Relaxed point defects in CaScBiSe4 (P2/m)

Each is one defect in a periodic cell, named by the atoms that it adds and removes. Nearby atoms may have rearranged, and its site needn't be the most stable one. Unless it was free, the lattice is the bulk crystal's, which may come from another functional.

Bi in place of one Se atom (Bi9Ca8Sc8Se31, charge -1), loosely relaxed in r2SCAN+rVV10:
56
Lattice="-4.642 8.1049 -6.6641 -4.642 -8.1049 -6.6641 -13.7566 0 0.0004" pbc="T T T"
Ca -9.313 -0.004 -13.316
Se -18.487 -0.006 -11.687
Se -21.705 -2.031 -11.632
Se -14.831 -2.037 -11.645
Se -11.682 -0.005 -11.622
Se -21.704 2.027 -11.632
Se -14.833 2.035 -11.645
Sc -20.658 -0.005 -10.109
Bi -17.242 -2.047 -10.022
Sc -13.813 -0.003 -10.044
Bi -17.244 2.042 -10.021
Bi -10.304 -1.926 -9.882
Bi -10.301 1.919 -9.881
Se -9.082 -4.067 -8.369
Se -5.898 -2.052 -8.444
Se -12.844 -2.046 -8.435
Se -15.977 0.001 -8.389
Se -12.844 2.04 -8.437
Se -5.898 2.041 -8.445
Se -15.989 4.048 -8.352
Se -9.086 4.07 -8.37
Se -15.984 -4.048 -8.346
Bi -8.935 -0.002 -7.995
Ca -11.513 -4.035 -6.694
Ca -18.404 -0.003 -6.69
Ca -11.512 4.031 -6.695
Ca -4.684 -4.059 -6.645
Ca -11.77 -0.002 -6.621
Ca -4.686 4.052 -6.645
Se -13.92 -4.032 -4.983
Se -7.107 -3.976 -5.004
Se -7.066 -0.001 -4.96
Se -13.918 4.022 -4.98
Se -7.104 3.968 -5
Se -17.109 -2.026 -4.944
Se -10.276 -2.001 -4.918
Se -14.016 -0.001 -4.888
Se -17.109 2.023 -4.943
Se -10.277 2.003 -4.915
Sc -16.067 -4.052 -3.352
Sc -9.182 -4.037 -3.383
Bi -5.792 -2.068 -3.361
Bi -5.788 2.063 -3.358
Sc -16.067 4.045 -3.351
Sc -9.184 4.028 -3.38
Bi -12.651 -2.043 -3.284
Sc -9.215 -0.002 -3.33
Sc -2.384 -0.002 -3.288
Bi -12.651 2.04 -3.282
Se -8.202 -2.034 -1.736
Se -1.343 -2.037 -1.711
Se -11.349 -0.002 -1.67
Se -4.479 -0.002 -1.694
Se -8.201 2.025 -1.735
Se -1.344 2.026 -1.71
Ca -6.844 -0.003 -0.034

One interstitial Ca atom (Bi16Ca17Sc16Se64, charge +2), relaxed in r2SCAN+rVV10:
113
Lattice="13.7566 -8.1049 -0.0004 -13.7566 -8.1049 0.0004 4.4725 -8.1049 -13.3287" pbc="T T T"
Ca 11.379 -16.208 -13.322
Ca 18.214 -16.212 -13.324
Ca -2.376 -12.16 -13.322
Ca 4.458 -12.155 -13.323
Se 8.94 -20.255 -11.662
Se -4.839 -16.204 -11.666
Se 8.939 -16.218 -11.662
Se 8.917 -12.164 -11.667
Se 2.054 -20.257 -11.639
Se -1.101 -18.236 -11.583
Se 5.813 -18.236 -11.642
Se 2.054 -16.216 -11.639
Se 15.807 -16.208 -11.631
Se -7.977 -14.178 -11.612
Se -1.097 -14.181 -11.592
Se 5.779 -14.19 -11.612
Se 12.659 -14.187 -11.593
Se 2.05 -12.16 -11.63
Se -1.08 -10.131 -11.587
Se 5.769 -10.131 -11.605
Bi 3.463 -18.237 -10.052
Bi 10.182 -14.243 -10.054
Bi -3.575 -14.125 -10.054
Bi 10.169 -10.132 -10.065
Sc -0.065 -16.181 -10.032
Sc 6.796 -16.207 -10.004
Bi 3.36 -14.173 -10.003
Sc -6.961 -12.161 -10.003
Sc -0.075 -12.155 -9.983
Sc 6.766 -12.159 -10.017
Sc 13.692 -12.188 -10.034
Bi -3.491 -10.131 -9.972
Bi 3.352 -10.131 -9.994
Sc -0.074 -8.107 -9.983
Sc 6.767 -8.104 -10.017
Bi 3.36 -6.09 -10.003
Se 1.029 -18.237 -8.421
Se 7.814 -18.237 -8.412
Se -2.259 -16.19 -8.364
Se 4.683 -16.218 -8.37
Se -5.967 -14.169 -8.419
Se 0.939 -14.193 -8.39
Se 7.789 -14.199 -8.419
Se 14.696 -14.175 -8.39
Se -9.074 -12.15 -8.369
Se -2.233 -12.167 -8.357
Se 4.654 -12.165 -8.355
Se 11.497 -12.179 -8.365
Se 0.926 -10.132 -8.385
Se 7.782 -10.132 -8.416
Se -2.233 -8.096 -8.357
Se 4.655 -8.098 -8.355
Ca 2.332 -16.177 -6.654
Ca -11.425 -12.19 -6.652
Ca -4.65 -12.153 -6.665
Ca 2.244 -12.153 -6.662
Ca 9.017 -12.191 -6.674
Ca 12.554 -10.132 -6.664
Ca -4.65 -8.11 -6.665
Ca 2.245 -8.11 -6.662
Ca 9.019 -8.073 -6.676
Se -0.147 -16.19 -4.963
Se 6.696 -16.203 -4.973
Se -7.06 -12.165 -4.972
Se -0.173 -12.167 -4.97
Se 6.667 -12.15 -4.957
Se 13.61 -12.179 -4.963
Se -0.173 -8.096 -4.97
Se 6.668 -8.113 -4.958
Se -3.345 -14.193 -4.938
Se 3.562 -14.169 -4.909
Se -10.188 -10.131 -4.911
Se -3.332 -10.131 -4.943
Se 3.537 -10.132 -4.916
Se 10.322 -10.131 -4.907
Se -3.345 -6.07 -4.938
Se 3.562 -6.095 -4.909
Bi 1.086 -10.132 -3.355
Sc -2.341 -16.181 -3.294
Bi -5.766 -14.174 -3.325
Bi 1.169 -14.125 -3.274
Sc -9.172 -12.159 -3.311
Sc -2.331 -12.156 -3.344
Sc 4.555 -12.162 -3.324
Bi -12.575 -10.132 -3.262
Bi -5.758 -10.132 -3.333
Bi 7.888 -10.132 -3.276
Sc -9.172 -8.104 -3.311
Sc -2.331 -8.108 -3.344
Sc 4.555 -8.102 -3.324
Bi -5.766 -6.09 -3.325
Bi 1.169 -6.139 -3.273
Sc -2.341 -4.083 -3.295
Se -1.308 -14.181 -1.735
Se 5.572 -14.178 -1.716
Se -4.456 -12.16 -1.697
Se 2.411 -12.15 -1.666
Se -8.175 -10.132 -1.723
Se -1.326 -10.132 -1.741
Se 5.538 -10.132 -1.686
Se 12.451 -10.132 -1.744
Se -11.323 -8.1 -1.661
Se -4.456 -8.103 -1.697
Se 2.412 -8.114 -1.666
Se 9.297 -8.111 -1.689
Se -1.308 -6.082 -1.735
Se 5.571 -6.085 -1.716
Se 2.434 -4.059 -1.661
Se -4.46 -4.048 -1.688
Ca -6.864 -12.156 -0.004
Ca -0.029 -12.16 -0.006
Ca -6.863 -8.109 -0.004
Ca -0.029 -8.103 -0.006

Bi in place of one Ca atom (Bi17Ca15Sc16Se64, charge +1), relaxed in r2SCAN+rVV10:
112
Lattice="13.7566 -8.1049 -0.0004 -13.7566 -8.1049 0.0004 4.4725 -8.1049 -13.3287" pbc="T T T"
Ca -2.404 -16.21 -13.322
Se 15.82 -16.21 -11.687
Se 2.057 -20.262 -11.643
Se 8.926 -20.265 -11.638
Se -1.096 -18.236 -11.598
Se 5.784 -18.236 -11.598
Se -4.823 -16.21 -11.631
Se 2.053 -16.21 -11.641
Se 8.933 -16.21 -11.641
Se -7.963 -14.192 -11.624
Se -1.096 -14.184 -11.597
Se 5.783 -14.184 -11.597
Se 12.665 -14.193 -11.598
Se 2.057 -12.159 -11.643
Se 8.926 -12.156 -11.637
Se -1.092 -10.122 -11.598
Se 5.793 -10.124 -11.623
Bi 3.359 -22.275 -9.991
Sc -0.086 -20.258 -10.003
Sc 6.818 -20.23 -9.982
Bi -3.514 -18.235 -9.991
Bi 3.35 -18.227 -10.003
Bi 10.234 -18.239 -10.004
Sc -6.944 -16.211 -9.979
Sc -0.086 -16.21 -9.993
Sc 6.793 -16.21 -10.001
Sc 13.648 -16.211 -9.989
Bi -3.515 -14.186 -9.991
Bi 3.35 -14.193 -10.003
Bi 10.234 -14.181 -10.004
Sc -0.086 -12.162 -10.002
Sc 6.818 -12.191 -9.981
Bi 3.359 -10.146 -9.99
Se 0.931 -18.24 -8.395
Se 7.808 -18.231 -8.393
Se 4.653 -16.21 -8.352
Se -5.953 -14.179 -8.4
Se 0.931 -14.18 -8.395
Se 7.808 -14.19 -8.393
Se 14.701 -14.189 -8.411
Se -9.101 -12.174 -8.367
Se -2.217 -12.152 -8.353
Se 11.54 -12.163 -8.354
Se 4.656 -12.142 -8.366
Se 0.945 -10.127 -8.41
Se 7.804 -10.136 -8.4
Se -2.215 -8.106 -8.355
Se 4.659 -8.105 -8.363
Se -2.22 -16.21 -8.349
Ca 2.228 -16.21 -6.667
Ca -4.642 -12.158 -6.664
Ca 2.236 -12.158 -6.664
Ca 9.116 -12.158 -6.665
Ca -4.641 -8.106 -6.665
Ca 2.246 -8.105 -6.661
Ca 9.115 -8.105 -6.665
Ca 2.237 -4.052 -6.664
Se -0.185 -16.21 -4.965
Se 6.688 -16.21 -4.975
Se -7.066 -12.152 -4.975
Se -0.182 -12.173 -4.962
Se 6.691 -12.163 -4.976
Se 13.574 -12.142 -4.963
Se -0.179 -8.105 -4.977
Se 6.694 -8.105 -4.981
Se -3.33 -14.179 -4.929
Se 3.529 -14.189 -4.919
Se -10.227 -10.126 -4.919
Se -3.334 -10.126 -4.936
Se 3.543 -10.135 -4.934
Se 10.426 -10.137 -4.931
Se -3.334 -6.084 -4.936
Se 3.543 -6.075 -4.934
Sc 11.417 -8.106 -3.351
Bi 1.116 -14.169 -3.339
Sc 4.559 -12.153 -3.327
Sc -2.344 -12.125 -3.348
Bi -5.76 -10.134 -3.325
Bi 1.124 -10.122 -3.326
Bi 7.989 -10.13 -3.338
Sc -9.175 -8.105 -3.34
Sc -2.32 -8.105 -3.328
Sc 4.559 -8.105 -3.336
Bi -5.761 -6.076 -3.326
Bi 1.124 -6.088 -3.326
Bi 7.989 -6.081 -3.338
Sc -2.344 -4.085 -3.347
Sc 4.559 -4.057 -3.327
Bi 1.116 -2.04 -3.339
Se -1.319 -14.193 -1.706
Se 5.565 -14.193 -1.732
Se -4.453 -12.16 -1.692
Se 2.417 -12.157 -1.686
Se -8.191 -10.122 -1.731
Se -1.31 -10.131 -1.732
Se 5.57 -10.132 -1.732
Se 12.437 -10.123 -1.707
Se -4.46 -8.105 -1.689
Se 2.42 -8.105 -1.688
Se 9.297 -8.105 -1.697
Se -1.31 -6.079 -1.732
Se 5.57 -6.079 -1.732
Se -4.453 -4.051 -1.692
Se 2.417 -4.053 -1.686
Se -11.347 -8.105 -1.642
Ca 0 -12.137 0
Ca 0.001 -8.105 -0.001
Ca 6.877 -8.106 -0.007
Ca -6.878 -4.053 0
Ca 0.001 -4.073 -0.001
Ca 6.879 -4.053 -0.001
Bi 0 0.001 0.001

Ca in place of one Sc atom (Bi16Ca17Sc15Se64, charge -1), relaxed in r2SCAN+rVV10:
112
Lattice="13.7566 -8.1049 -0.0004 -13.7566 -8.1049 0.0004 4.4725 -8.1049 -13.3287" pbc="T T T"
Ca 4.436 -20.236 -13.322
Ca 4.469 -16.21 -13.316
Ca 11.347 -16.21 -13.321
Ca -2.404 -12.16 -13.318
Ca 4.437 -12.185 -13.322
Ca 11.352 -12.154 -13.318
Ca 4.484 -8.105 -13.299
Se 5.725 -22.183 -11.655
Se 8.931 -20.256 -11.651
Se -4.686 -16.21 -11.741
Se 8.93 -12.164 -11.651
Se 5.725 -10.237 -11.655
Se 2.041 -20.255 -11.63
Se -1.079 -18.243 -11.596
Se 5.776 -18.222 -11.594
Se 2.054 -16.21 -11.634
Se 8.932 -16.21 -11.644
Se 15.816 -16.21 -11.629
Se -1.079 -14.176 -11.596
Se 5.776 -14.198 -11.593
Se 12.66 -14.186 -11.604
Se 2.041 -12.165 -11.63
Se -1.096 -10.128 -11.604
Bi -3.538 -18.222 -10.025
Bi 3.353 -18.243 -9.995
Sc -0.09 -16.21 -9.997
Sc 6.794 -16.21 -9.996
Bi -3.538 -14.198 -10.024
Bi 3.352 -14.177 -9.995
Bi 10.234 -14.178 -9.998
Sc -6.964 -12.17 -9.996
Sc -0.084 -12.157 -9.996
Sc 13.672 -12.158 -9.996
Sc 6.793 -12.146 -9.996
Bi -3.522 -10.137 -9.997
Bi 3.369 -10.118 -9.968
Sc -0.081 -8.105 -9.996
Ca 6.794 -8.105 -9.996
Bi 3.369 -6.092 -9.968
Se 0.927 -18.233 -8.388
Se 7.811 -18.223 -8.399
Se -2.229 -16.21 -8.363
Se 0.927 -14.188 -8.388
Se 7.811 -14.198 -8.399
Se 14.666 -14.177 -8.397
Se 11.546 -12.165 -8.364
Se -2.211 -12.15 -8.363
Se 0.909 -10.138 -8.397
Se -2.223 -8.105 -8.357
Se 4.654 -16.21 -8.35
Se -5.894 -14.077 -8.338
Se -9.1 -12.151 -8.341
Se 4.656 -12.164 -8.341
Se 7.862 -10.238 -8.338
Se 4.516 -8.105 -8.253
Ca -4.654 -16.21 -6.693
Ca 2.24 -16.211 -6.671
Ca 9.118 -16.21 -6.677
Ca 2.234 -12.155 -6.675
Ca 9.151 -12.184 -6.67
Ca 15.991 -12.161 -6.675
Ca -4.606 -12.13 -6.67
Ca 2.162 -8.106 -6.655
Se -0.18 -16.21 -4.973
Se 6.694 -16.21 -4.979
Se -7.061 -12.156 -4.979
Se -0.18 -12.161 -4.971
Se 6.696 -12.159 -4.98
Se 13.577 -12.154 -4.971
Se -0.199 -8.105 -4.959
Se 6.689 -8.105 -4.983
Se -3.332 -14.188 -4.934
Se 3.541 -14.184 -4.931
Se -10.216 -10.131 -4.93
Se -3.328 -10.127 -4.93
Se 3.537 -10.134 -4.931
Se 10.425 -10.127 -4.934
Se -3.328 -6.083 -4.93
Se 3.537 -6.077 -4.931
Bi 1.119 -14.186 -3.322
Bi 7.992 -14.177 -3.341
Sc -2.322 -12.168 -3.332
Sc 4.557 -12.158 -3.332
Sc 11.436 -12.147 -3.332
Bi -5.765 -10.138 -3.341
Bi 1.122 -10.137 -3.323
Bi 7.996 -10.13 -3.342
Sc -9.197 -8.105 -3.326
Sc -2.321 -8.105 -3.332
Sc 4.554 -8.106 -3.338
Sc 11.436 -8.105 -3.332
Bi 1.122 -6.074 -3.323
Bi 7.996 -6.081 -3.342
Sc 4.557 -4.053 -3.332
Bi 1.119 -2.024 -3.322
Se -1.311 -14.188 -1.73
Se 5.577 -14.182 -1.734
Se -4.462 -12.161 -1.692
Se 2.418 -12.156 -1.685
Se -8.179 -10.133 -1.733
Se -1.315 -10.128 -1.734
Se 5.574 -10.131 -1.733
Se 12.446 -10.128 -1.73
Se -11.331 -8.105 -1.68
Se -4.444 -8.105 -1.705
Se 2.421 -8.105 -1.685
Se 9.294 -8.105 -1.692
Se -1.314 -6.083 -1.734
Se 5.574 -6.08 -1.734
Se 2.418 -4.054 -1.685
Se -4.462 -4.049 -1.693
Ca -6.805 -8.104 -0.008
